Relaxed crystal structures

LiAl4 (I4/m), relaxed in r2SCAN:
{"group": "I4/m", "cell": {"a": 6.385, "c": 3.949}, "sites": [["Li", "2a", 0, 0, 0], ["Al", "8h", 0.2013, 0.4029, 0]]}

CuAl4 (I4/mmm), relaxed in PBEsol:
{"group": "I4/mmm", "cell": {"a": 2.816, "c": 18.829}, "sites": [["Cu", "2a", 0, 0, 0], ["Al", "4e", 0, 0, 0.4128], ["Al", "4e", 0, 0, 0.1958]]}

ScAl4 (Cmmm), relaxed in r2SCAN:
{"group": "Cmmm", "cell": {"a": 4.084, "b": 20.492, "c": 4.044}, "sites": [["Sc", "4i", 0, 0.1, 0], ["Al", "2b", 0.5, 0, 0], ["Al", "2d", 0, 0, 0.5], ["Al", "4j", 0, 0.3994, 0.5], ["Al", "4i", 0, 0.2981, 0], ["Al", "4j", 0, 0.2025, 0.5]]}

CuAl4 (P4/nmm), relaxed in r2SCAN:
{"group": "P4/nmm", "origin": 1, "cell": {"a": 4.026, "c": 27.987}, "sites": [["Cu", "2c", 0, 0.5, 0.0508], ["Cu", "2c", 0, 0.5, 0.1584], ["Cu", "2c", 0, 0.5, 0.8418], ["Al", "2a", 0, 0, 0], ["Al", "4f", 0, 0, 0.1015], ["Al", "4f", 0, 0, 0.2163], ["Al", "2c", 0, 0.5, 0.2883], ["Al", "2c", 0, 0.5, 0.7115], ["Al", "4f", 0, 0, 0.3594], ["Al", "2c", 0, 0.5, 0.4294], ["Al", "2c", 0, 0.5, 0.5704], ["Al", "2b", 0, 0, 0.5]]}

PdAl4 (Ccce), relaxed in r2SCAN:
{"group": "Ccce", "origin": 1, "cell": {"a": 5.253, "b": 10.038, "c": 6.577}, "sites": [["Pd", "4a", 0, 0, 0], ["Al", "16i", 0.3604, 0.1269, 0.179]]}

PdGe4 (Ccce), no spin, relaxed in r2SCAN:
{"group": "Ccce", "origin": 1, "cell": {"a": 5.908, "b": 10.507, "c": 5.755}, "sites": [["Pd", "4a", 0, 0, 0], ["Ge", "16i", 0.3321, 0.1345, 0.1563]]}

CuAl4 (P4/nmm), relaxed in r2SCAN:
{"group": "P4/nmm", "origin": 1, "cell": {"a": 4.039, "c": 29.133}, "sites": [["Cu", "2c", 0, 0.5, 0.0493], ["Cu", "2c", 0, 0.5, 0.8515], ["Cu", "2c", 0, 0.5, 0.2469], ["Al", "2a", 0, 0, 0], ["Al", "4f", 0, 0, 0.0988], ["Al", "4f", 0, 0, 0.1972], ["Al", "4f", 0, 0, 0.2963], ["Al", "2c", 0, 0.5, 0.365], ["Al", "2c", 0, 0.5, 0.6365], ["Al", "4f", 0, 0, 0.4325], ["Al", "2c", 0, 0.5, 0.4999]]}

LiAl4 (Cmmm), relaxed in r2SCAN:
{"group": "Cmmm", "cell": {"a": 4.028, "b": 19.898, "c": 3.994}, "sites": [["Li", "4i", 0, 0.0985, 0], ["Al", "2b", 0.5, 0, 0], ["Al", "2d", 0, 0, 0.5], ["Al", "4j", 0, 0.4, 0.5], ["Al", "4i", 0, 0.2995, 0], ["Al", "4j", 0, 0.1989, 0.5]]}
